Relaxed structures from a DFT study of CH2C(CH)O adsorbed on Pt(111)

They can include metastable forms and reference structures, such as a clean host or a free molecule. Learned potentials proposed many of the starting structures, and made any amorphous part.

A slab (C3H3OPt76), relaxed in rev-vdW-DF2 with the first 38 atoms held:
83
Lattice="12.1874 0 0 -6.0937 10.5546 0 0 0 25" pbc="T T F"
Pt 0 0 6
Pt 4.811 0.555 6
Pt 9.622 1.111 6
Pt 2.245 1.667 6
Pt 7.056 2.222 6
Pt -0.321 2.777 6
Pt 4.49 3.333 6
Pt 9.301 3.889 6
Pt 1.924 4.444 6
Pt 6.735 5 6
Pt -0.641 5.555 6
Pt 4.169 6.111 6
Pt -3.207 6.666 6
Pt 1.604 7.222 6
Pt 6.414 7.777 6
Pt -0.962 8.333 6
Pt 3.849 8.888 6
Pt -3.528 9.444 6
Pt 1.283 9.999 6
Pt 3.207 0.37 8.283
Pt 8.018 0.926 8.283
Pt 0.641 1.481 8.283
Pt 5.452 2.037 8.283
Pt 10.263 2.592 8.283
Pt 2.886 3.148 8.283
Pt 7.697 3.703 8.283
Pt 0.321 4.259 8.283
Pt 5.132 4.814 8.283
Pt -2.245 5.37 8.283
Pt 2.566 5.925 8.283
Pt 7.377 6.481 8.283
Pt 0 7.036 8.283
Pt 4.811 7.592 8.283
Pt -2.566 8.147 8.283
Pt 2.245 8.703 8.283
Pt -5.132 9.258 8.283
Pt -0.321 9.814 8.283
Pt 4.49 10.369 8.283
Pt 6.433 0.722 10.539
Pt 3.855 1.839 10.531
Pt 8.669 2.39 10.532
Pt 1.28 2.959 10.537
Pt 6.103 3.509 10.536
Pt -1.288 4.072 10.531
Pt 3.529 4.619 10.517
Pt 8.335 5.183 10.54
Pt 0.96 5.743 10.537
Pt -1.624 6.854 10.541
Pt 0.64 8.514 10.541
Pt -1.935 9.622 10.531
Pt 1.587 0.179 10.562
Pt 11.233 1.28 10.56
Pt 5.782 6.305 10.556
Pt 3.214 7.418 10.558
Pt -4.206 7.961 10.587
Pt 5.454 9.074 10.596
Pt 2.913 10.151 10.588
Pt 4.831 0.555 12.825
Pt 9.614 1.139 12.829
Pt 2.275 1.685 12.819
Pt 7.063 2.215 12.833
Pt -0.328 2.821 12.821
Pt 4.505 3.317 12.825
Pt 9.296 3.904 12.83
Pt 1.915 4.446 12.828
Pt 6.739 4.985 12.832
Pt -0.652 5.569 12.825
Pt 4.141 6.038 12.776
Pt -3.223 6.679 12.844
Pt 1.594 7.221 12.831
Pt -0.952 8.337 12.831
Pt -3.495 9.455 12.829
Pt 1.309 9.993 12.848
Pt 0.036 0.088 12.947
Pt 6.413 7.785 12.984
Pt 3.867 8.896 12.999
C 5.072 8.187 14.507
H 4.692 7.301 15.042
C 6.053 10.55 15.012
H 0.929 0.276 15.448
H 11.389 0.719 15.357
C 5.656 9.171 15.473
O 5.805 8.842 16.639

A slab (C3H3OPt76), relaxed in rev-vdW-DF2 with the first 38 atoms held:
83
Lattice="12.1874 0 0 -6.0937 10.5546 0 0 0 25" pbc="T T F"
Pt 0 0 6
Pt 4.811 0.555 6
Pt 9.622 1.111 6
Pt 2.245 1.667 6
Pt 7.056 2.222 6
Pt -0.321 2.777 6
Pt 4.49 3.333 6
Pt 9.301 3.889 6
Pt 1.924 4.444 6
Pt 6.735 5 6
Pt -0.641 5.555 6
Pt 4.169 6.111 6
Pt -3.207 6.666 6
Pt 1.604 7.222 6
Pt 6.414 7.777 6
Pt -0.962 8.333 6
Pt 3.849 8.888 6
Pt -3.528 9.444 6
Pt 1.283 9.999 6
Pt 3.207 0.37 8.283
Pt 8.018 0.926 8.283
Pt 0.641 1.481 8.283
Pt 5.452 2.037 8.283
Pt 10.263 2.592 8.283
Pt 2.886 3.148 8.283
Pt 7.697 3.703 8.283
Pt 0.321 4.259 8.283
Pt 5.132 4.814 8.283
Pt -2.245 5.37 8.283
Pt 2.566 5.925 8.283
Pt 7.377 6.481 8.283
Pt 0 7.036 8.283
Pt 4.811 7.592 8.283
Pt -2.566 8.147 8.283
Pt 2.245 8.703 8.283
Pt -5.132 9.258 8.283
Pt -0.321 9.814 8.283
Pt 4.49 10.369 8.283
Pt 1.613 0.201 10.54
Pt 6.426 0.718 10.54
Pt 11.238 1.308 10.534
Pt 3.855 1.845 10.54
Pt 8.667 2.4 10.533
Pt 6.097 3.508 10.536
Pt 8.349 5.179 10.535
Pt 5.785 6.294 10.516
Pt -4.158 7.965 10.529
Pt 5.457 9.077 10.537
Pt -1.91 9.617 10.53
Pt 2.891 10.178 10.542
Pt 1.302 2.996 10.587
Pt -1.266 4.086 10.562
Pt 3.52 4.623 10.558
Pt 0.966 5.738 10.597
Pt -1.585 6.836 10.561
Pt 3.199 7.404 10.558
Pt 0.665 8.482 10.586
Pt 0.019 0.009 12.83
Pt 4.822 0.561 12.83
Pt 9.629 1.104 12.831
Pt 2.258 1.69 12.842
Pt 7.069 2.211 12.827
Pt -0.321 2.762 12.831
Pt 4.52 3.323 12.832
Pt 9.289 3.869 12.822
Pt 6.761 4.992 12.827
Pt 4.266 6.121 12.776
Pt -3.221 6.686 12.82
Pt 6.439 7.797 12.826
Pt -0.972 8.36 12.828
Pt 3.873 8.899 12.832
Pt -3.52 9.46 12.827
Pt 1.296 9.982 12.846
Pt 1.937 4.454 12.985
Pt -0.715 5.549 12.952
Pt 1.605 7.219 12.99
C 1.948 5.863 14.498
C -0.596 5.598 15.015
H 2.909 5.972 15.027
H -1.117 4.732 15.449
H -1.097 6.514 15.369
C 0.841 5.617 15.475
O 1.114 5.434 16.65

A slab (C3H3OPt76), relaxed in rev-vdW-DF2 with the first 38 atoms held:
83
Lattice="12.1874 0 0 -6.0937 10.5546 0 0 0 25" pbc="T T F"
Pt 0 0 6
Pt 4.811 0.555 6
Pt 9.622 1.111 6
Pt 2.245 1.667 6
Pt 7.056 2.222 6
Pt -0.321 2.777 6
Pt 4.49 3.333 6
Pt 9.301 3.889 6
Pt 1.924 4.444 6
Pt 6.735 5 6
Pt -0.641 5.555 6
Pt 4.169 6.111 6
Pt -3.207 6.666 6
Pt 1.604 7.222 6
Pt 6.414 7.777 6
Pt -0.962 8.333 6
Pt 3.849 8.888 6
Pt -3.528 9.444 6
Pt 1.283 9.999 6
Pt 3.207 0.37 8.283
Pt 8.018 0.926 8.283
Pt 0.641 1.481 8.283
Pt 5.452 2.037 8.283
Pt 10.263 2.592 8.283
Pt 2.886 3.148 8.283
Pt 7.697 3.703 8.283
Pt 0.321 4.259 8.283
Pt 5.132 4.814 8.283
Pt -2.245 5.37 8.283
Pt 2.566 5.925 8.283
Pt 7.377 6.481 8.283
Pt 0 7.036 8.283
Pt 4.811 7.592 8.283
Pt -2.566 8.147 8.283
Pt 2.245 8.703 8.283
Pt -5.132 9.258 8.283
Pt -0.321 9.814 8.283
Pt 4.49 10.369 8.283
Pt 1.61 0.202 10.535
Pt 6.411 0.734 10.523
Pt 11.221 1.311 10.524
Pt 3.857 1.868 10.528
Pt 8.656 2.41 10.536
Pt 1.296 2.983 10.535
Pt 6.108 3.534 10.544
Pt -1.278 4.088 10.53
Pt 0.95 5.749 10.538
Pt 0.625 8.502 10.538
Pt -1.926 9.627 10.532
Pt 2.882 10.18 10.519
Pt 3.555 4.669 10.584
Pt 8.35 5.199 10.553
Pt 5.808 6.316 10.6
Pt -1.654 6.851 10.602
Pt 3.227 7.388 10.587
Pt -4.168 7.965 10.585
Pt 5.47 9.079 10.561
Pt 0.003 0.158 12.826
Pt 4.824 0.554 12.827
Pt 9.627 1.123 12.836
Pt 2.269 1.727 12.835
Pt 7.068 2.14 12.832
Pt -0.3 2.837 12.832
Pt 4.514 3.316 12.821
Pt 9.366 3.847 12.815
Pt 1.935 4.475 12.832
Pt 6.816 4.824 12.85
Pt -0.647 5.578 12.848
Pt 1.58 7.237 12.831
Pt 3.796 8.95 12.809
Pt -3.485 9.528 12.82
Pt 1.269 9.984 12.825
Pt 4.243 6.113 12.936
Pt 6.386 8.042 12.919
Pt -1.008 8.323 12.852
Pt -3.32 6.663 13.059
C 7.436 5.94 14.411
C 6.277 6.823 14.786
O 5.067 6.296 14.89
C 6.477 8.212 15.075
H 7.942 5.411 15.236
H -4.721 8.557 15.38
H 5.622 8.768 15.466

A slab (C3H3OPt76), relaxed in rev-vdW-DF2 with the first 38 atoms held:
83
Lattice="12.1874 0 0 -6.0937 10.5546 0 0 0 25" pbc="T T F"
Pt 0 0 6
Pt 4.811 0.555 6
Pt 9.622 1.111 6
Pt 2.245 1.667 6
Pt 7.056 2.222 6
Pt -0.321 2.777 6
Pt 4.49 3.333 6
Pt 9.301 3.889 6
Pt 1.924 4.444 6
Pt 6.735 5 6
Pt -0.641 5.555 6
Pt 4.169 6.111 6
Pt -3.207 6.666 6
Pt 1.604 7.222 6
Pt 6.414 7.777 6
Pt -0.962 8.333 6
Pt 3.849 8.888 6
Pt -3.528 9.444 6
Pt 1.283 9.999 6
Pt 3.207 0.37 8.283
Pt 8.018 0.926 8.283
Pt 0.641 1.481 8.283
Pt 5.452 2.037 8.283
Pt 10.263 2.592 8.283
Pt 2.886 3.148 8.283
Pt 7.697 3.703 8.283
Pt 0.321 4.259 8.283
Pt 5.132 4.814 8.283
Pt -2.245 5.37 8.283
Pt 2.566 5.925 8.283
Pt 7.377 6.481 8.283
Pt 0 7.036 8.283
Pt 4.811 7.592 8.283
Pt -2.566 8.147 8.283
Pt 2.245 8.703 8.283
Pt -5.132 9.258 8.283
Pt -0.321 9.814 8.283
Pt 4.49 10.369 8.283
Pt 6.424 0.736 10.525
Pt 11.24 1.296 10.537
Pt 8.655 2.402 10.534
Pt -1.281 4.061 10.537
Pt 8.321 5.169 10.539
Pt 5.772 6.291 10.539
Pt -1.603 6.835 10.528
Pt 3.217 7.399 10.536
Pt -4.168 7.962 10.533
Pt 0.646 8.504 10.531
Pt 5.471 9.083 10.543
Pt -1.925 9.617 10.526
Pt 2.9 10.179 10.534
Pt 1.628 0.218 10.582
Pt 3.849 1.86 10.57
Pt 1.304 2.962 10.596
Pt 6.056 3.509 10.585
Pt 3.528 4.614 10.594
Pt 0.978 5.714 10.552
Pt 0.03 0.008 12.842
Pt 4.875 0.478 12.779
Pt 9.644 1.106 12.827
Pt 7.082 2.205 12.832
Pt -0.323 2.773 12.83
Pt 9.297 3.886 12.829
Pt 6.725 4.979 12.846
Pt -0.663 5.559 12.82
Pt 4.187 6.124 12.826
Pt -3.209 6.65 12.822
Pt 1.613 7.244 12.819
Pt 6.427 7.771 12.831
Pt -0.953 8.306 12.826
Pt 3.87 8.894 12.828
Pt -3.516 9.413 12.831
Pt 1.318 9.989 12.825
Pt 1.877 4.517 12.949
Pt 2.287 1.635 12.992
Pt 4.505 3.3 13.011
C 3.451 2.393 14.523
C 1.981 4.481 15.013
H 4.02 1.619 15.064
H 2.605 5.332 15.337
C 2.628 3.202 15.472
H 0.984 4.59 15.462
O 2.491 2.812 16.621

A slab (C3H3OPt76), relaxed in rev-vdW-DF2 with the first 38 atoms held:
83
Lattice="12.1874 0 0 -6.0937 10.5546 0 0 0 25" pbc="T T F"
Pt 0 0 6
Pt 4.811 0.555 6
Pt 9.622 1.111 6
Pt 2.245 1.667 6
Pt 7.056 2.222 6
Pt -0.321 2.777 6
Pt 4.49 3.333 6
Pt 9.301 3.889 6
Pt 1.924 4.444 6
Pt 6.735 5 6
Pt -0.641 5.555 6
Pt 4.169 6.111 6
Pt -3.207 6.666 6
Pt 1.604 7.222 6
Pt 6.414 7.777 6
Pt -0.962 8.333 6
Pt 3.849 8.888 6
Pt -3.528 9.444 6
Pt 1.283 9.999 6
Pt 3.207 0.37 8.283
Pt 8.018 0.926 8.283
Pt 0.641 1.481 8.283
Pt 5.452 2.037 8.283
Pt 10.263 2.592 8.283
Pt 2.886 3.148 8.283
Pt 7.697 3.703 8.283
Pt 0.321 4.259 8.283
Pt 5.132 4.814 8.283
Pt -2.245 5.37 8.283
Pt 2.566 5.925 8.283
Pt 7.377 6.481 8.283
Pt 0 7.036 8.283
Pt 4.811 7.592 8.283
Pt -2.566 8.147 8.283
Pt 2.245 8.703 8.283
Pt -5.132 9.258 8.283
Pt -0.321 9.814 8.283
Pt 4.49 10.369 8.283
Pt 1.606 0.187 10.533
Pt 6.42 0.728 10.531
Pt 11.246 1.307 10.544
Pt 3.849 1.84 10.527
Pt 8.673 2.402 10.534
Pt 6.104 3.514 10.524
Pt -1.268 4.073 10.537
Pt 8.336 5.18 10.533
Pt -1.6 6.84 10.536
Pt -4.185 7.948 10.538
Pt 5.451 9.07 10.54
Pt -1.923 9.613 10.528
Pt 2.897 10.177 10.537
Pt 1.308 2.997 10.585
Pt 3.525 4.635 10.57
Pt 0.983 5.737 10.592
Pt 5.736 6.288 10.582
Pt 3.205 7.392 10.597
Pt 0.658 8.492 10.552
Pt 4.822 0.532 12.826
Pt 9.645 1.118 12.828
Pt 2.258 1.643 12.833
Pt 7.093 2.214 12.825
Pt -0.287 2.789 12.845
Pt 4.555 3.257 12.779
Pt 9.325 3.885 12.827
Pt 6.767 4.984 12.831
Pt -0.643 5.55 12.826
Pt -3.208 6.666 12.829
Pt 6.409 7.761 12.843
Pt -0.982 8.34 12.82
Pt 3.867 8.903 12.83
Pt -3.527 9.431 12.822
Pt 1.294 10.023 12.82
Pt -6.079 10.552 12.831
Pt 1.556 7.293 12.949
Pt 1.965 4.426 13.011
Pt 4.196 6.075 12.991
C 3.139 5.175 14.523
C 1.579 7.202 15.013
H 3.717 4.407 15.062
H 0.575 6.901 15.355
H 1.812 8.184 15.448
C 2.58 6.178 15.48
O 2.947 6.156 16.644
